Relaxed crystal structures

Mn3SbN (Pm-3m), relaxed in PBE:
{"group": "Pm-3m", "cell": {"a": 4.006}, "sites": [["Mn", "3c", 0, 0.5, 0.5], ["Sb", "1a", 0, 0, 0], ["N", "1b", 0.5, 0.5, 0.5]]}
